Relaxed structures from a DFT study of cyclo[C(CH2)CHCHCHCH] adsorbed on Pt(111)

They can include metastable forms and reference structures, such as a clean host or a free molecule. Learned potentials proposed many of the starting structures, and made any amorphous part.

A slab (C6H6Pt76), relaxed in rev-vdW-DF2 with the first 38 atoms held:
88
Lattice="12.1874 0 0 -6.0937 10.5546 0 0 0 22.5" pbc="T T F"
Pt 0 0 6
Pt 4.811 0.555 6
Pt 9.622 1.111 6
Pt 2.245 1.667 6
Pt 7.056 2.222 6
Pt -0.321 2.777 6
Pt 4.49 3.333 6
Pt 9.301 3.889 6
Pt 1.924 4.444 6
Pt 6.735 5 6
Pt -0.641 5.555 6
Pt 4.169 6.111 6
Pt -3.207 6.666 6
Pt 1.604 7.222 6
Pt 6.414 7.777 6
Pt -0.962 8.333 6
Pt 3.849 8.888 6
Pt -3.528 9.444 6
Pt 1.283 9.999 6
Pt 3.207 0.37 8.283
Pt 8.018 0.926 8.283
Pt 0.641 1.481 8.283
Pt 5.452 2.037 8.283
Pt 10.263 2.592 8.283
Pt 2.886 3.148 8.283
Pt 7.697 3.703 8.283
Pt 0.321 4.259 8.283
Pt 5.132 4.814 8.283
Pt -2.245 5.37 8.283
Pt 2.566 5.925 8.283
Pt 7.377 6.481 8.283
Pt 0 7.036 8.283
Pt 4.811 7.592 8.283
Pt -2.566 8.147 8.283
Pt 2.245 8.703 8.283
Pt -5.132 9.258 8.283
Pt -0.321 9.814 8.283
Pt 4.49 10.369 8.283
Pt 1.604 0.172 10.531
Pt 11.214 1.29 10.534
Pt 3.858 1.849 10.547
Pt 1.288 2.951 10.531
Pt -1.278 4.061 10.523
Pt 8.336 5.178 10.545
Pt 0.979 5.732 10.531
Pt -1.586 6.842 10.529
Pt -4.165 7.95 10.532
Pt 0.664 8.512 10.534
Pt 5.45 9.062 10.533
Pt -1.908 9.619 10.522
Pt 2.891 10.167 10.537
Pt 6.437 0.763 10.6
Pt 8.626 2.396 10.601
Pt 6.098 3.511 10.568
Pt 3.549 4.619 10.579
Pt 5.772 6.274 10.58
Pt 3.236 7.37 10.585
Pt 4.796 0.471 12.809
Pt 9.654 1.08 12.84
Pt 2.214 1.627 12.825
Pt -0.309 2.753 12.834
Pt 9.392 3.891 12.805
Pt 1.896 4.425 12.819
Pt -0.612 5.549 12.832
Pt -3.146 6.684 12.821
Pt 1.615 7.201 12.843
Pt 6.442 7.811 12.816
Pt -0.932 8.313 12.83
Pt 3.863 8.884 12.848
Pt -3.517 9.428 12.826
Pt 1.312 9.954 12.842
Pt -6.086 10.541 12.833
Pt 4.432 3.259 12.861
Pt 6.824 5.043 12.858
Pt 7.075 2.205 13.043
Pt 4.167 6.119 12.995
C 4.875 3.179 14.928
C 6.782 4.597 14.929
C 6.093 2.332 15.036
C 7.241 3.186 15.035
C 5.318 4.574 14.976
C 4.456 5.736 15.061
H 3.951 2.876 15.433
H 7.339 5.395 15.429
H 6.066 1.329 15.463
H 8.211 2.922 15.458
H 3.46 5.538 15.476
H 4.932 6.631 15.477

A slab (C6H6Pt76), relaxed in rev-vdW-DF2 with the first 38 atoms held:
88
Lattice="12.1874 0 0 -6.0937 10.5546 0 0 0 22.5" pbc="T T F"
Pt 0 0 6
Pt 4.811 0.555 6
Pt 9.622 1.111 6
Pt 2.245 1.667 6
Pt 7.056 2.222 6
Pt -0.321 2.777 6
Pt 4.49 3.333 6
Pt 9.301 3.889 6
Pt 1.924 4.444 6
Pt 6.735 5 6
Pt -0.641 5.555 6
Pt 4.169 6.111 6
Pt -3.207 6.666 6
Pt 1.604 7.222 6
Pt 6.414 7.777 6
Pt -0.962 8.333 6
Pt 3.849 8.888 6
Pt -3.528 9.444 6
Pt 1.283 9.999 6
Pt 3.207 0.37 8.283
Pt 8.018 0.926 8.283
Pt 0.641 1.481 8.283
Pt 5.452 2.037 8.283
Pt 10.263 2.592 8.283
Pt 2.886 3.148 8.283
Pt 7.697 3.703 8.283
Pt 0.321 4.259 8.283
Pt 5.132 4.814 8.283
Pt -2.245 5.37 8.283
Pt 2.566 5.925 8.283
Pt 7.377 6.481 8.283
Pt 0 7.036 8.283
Pt 4.811 7.592 8.283
Pt -2.566 8.147 8.283
Pt 2.245 8.703 8.283
Pt -5.132 9.258 8.283
Pt -0.321 9.814 8.283
Pt 4.49 10.369 8.283
Pt 6.423 0.75 10.524
Pt 11.252 1.273 10.526
Pt 3.846 1.867 10.524
Pt 8.677 2.407 10.523
Pt 1.292 2.953 10.535
Pt 6.106 3.537 10.535
Pt -1.263 4.074 10.54
Pt 3.528 4.642 10.534
Pt 5.763 6.306 10.54
Pt 5.454 9.051 10.542
Pt 2.902 10.174 10.525
Pt 1.633 0.143 10.586
Pt 8.357 5.213 10.561
Pt 0.964 5.747 10.565
Pt -1.588 6.862 10.567
Pt 3.149 7.401 10.613
Pt -4.142 7.951 10.615
Pt 0.636 8.516 10.57
Pt -1.926 9.633 10.555
Pt 4.839 0.683 12.8
Pt 9.66 1.104 12.822
Pt 2.263 1.684 12.842
Pt 7.079 2.265 12.825
Pt -0.295 2.715 12.826
Pt 4.509 3.38 12.832
Pt 9.31 3.84 12.807
Pt 1.964 4.428 12.828
Pt 6.749 5.021 12.835
Pt -0.6 5.444 12.848
Pt 6.414 7.772 12.84
Pt -0.922 8.515 12.842
Pt 3.846 8.885 12.85
Pt 1.359 10.077 12.801
Pt -6.076 10.534 12.844
Pt 4.162 6.127 12.851
Pt -3.126 6.593 12.949
Pt -3.525 9.484 13.012
Pt 1.519 7.202 13.088
C -0.772 6.057 14.832
C -2.13 6.716 14.845
C 0.285 7.127 14.924
C -1.883 8.174 14.912
C -0.457 8.408 14.947
C -2.962 9.163 15.023
H -0.012 9.34 15.304
H -2.647 10.13 15.434
H -0.638 5.164 15.453
H -2.893 6.295 15.514
H -3.865 8.771 15.51
H 1.116 6.975 15.626

A slab (C6H6Pt76), relaxed in rev-vdW-DF2 with the first 38 atoms held:
88
Lattice="12.1874 0 0 -6.0937 10.5546 0 0 0 22.5" pbc="T T F"
Pt 0 0 6
Pt 4.811 0.555 6
Pt 9.622 1.111 6
Pt 2.245 1.667 6
Pt 7.056 2.222 6
Pt -0.321 2.777 6
Pt 4.49 3.333 6
Pt 9.301 3.889 6
Pt 1.924 4.444 6
Pt 6.735 5 6
Pt -0.641 5.555 6
Pt 4.169 6.111 6
Pt -3.207 6.666 6
Pt 1.604 7.222 6
Pt 6.414 7.777 6
Pt -0.962 8.333 6
Pt 3.849 8.888 6
Pt -3.528 9.444 6
Pt 1.283 9.999 6
Pt 3.207 0.37 8.283
Pt 8.018 0.926 8.283
Pt 0.641 1.481 8.283
Pt 5.452 2.037 8.283
Pt 10.263 2.592 8.283
Pt 2.886 3.148 8.283
Pt 7.697 3.703 8.283
Pt 0.321 4.259 8.283
Pt 5.132 4.814 8.283
Pt -2.245 5.37 8.283
Pt 2.566 5.925 8.283
Pt 7.377 6.481 8.283
Pt 0 7.036 8.283
Pt 4.811 7.592 8.283
Pt -2.566 8.147 8.283
Pt 2.245 8.703 8.283
Pt -5.132 9.258 8.283
Pt -0.321 9.814 8.283
Pt 4.49 10.369 8.283
Pt 1.604 0.182 10.53
Pt 6.415 0.737 10.526
Pt 3.846 1.849 10.527
Pt 6.09 3.522 10.532
Pt 3.52 4.636 10.518
Pt 5.763 6.304 10.523
Pt 3.196 7.427 10.531
Pt -4.174 7.952 10.523
Pt 0.644 8.528 10.537
Pt 5.446 9.078 10.533
Pt -1.926 9.612 10.533
Pt 11.224 1.307 10.555
Pt 8.679 2.423 10.593
Pt 1.264 2.961 10.55
Pt -1.293 4.083 10.619
Pt 8.346 5.162 10.576
Pt 0.937 5.742 10.572
Pt -1.593 6.821 10.589
Pt 2.905 10.24 10.593
Pt 4.8 0.55 12.827
Pt 2.285 1.645 12.829
Pt 6.961 2.19 12.796
Pt 4.466 3.347 12.829
Pt 1.971 4.445 12.806
Pt 6.631 5.058 12.826
Pt 4.142 6.137 12.83
Pt -3.25 6.736 12.819
Pt 1.618 7.258 12.824
Pt 6.39 7.795 12.839
Pt -0.963 8.352 12.831
Pt 3.85 8.904 12.838
Pt -3.522 9.451 12.832
Pt 1.285 10.013 12.837
Pt -6.062 10.52 12.821
Pt -0.242 2.735 12.859
Pt 9.677 1.127 13.003
Pt 9.097 3.938 12.964
Pt -0.596 5.561 13.02
C 10.092 2.016 14.912
C -0.823 2.833 14.865
C 9 3 15.017
C -1.206 4.265 14.999
C 9.519 4.331 15.045
C -0.354 5.397 15.147
H 7.987 2.734 15.319
H 0.699 5.221 15.383
H 8.98 5.21 15.402
H 0.035 2.484 15.452
H 10.068 1.137 15.569
H -0.783 6.298 15.595
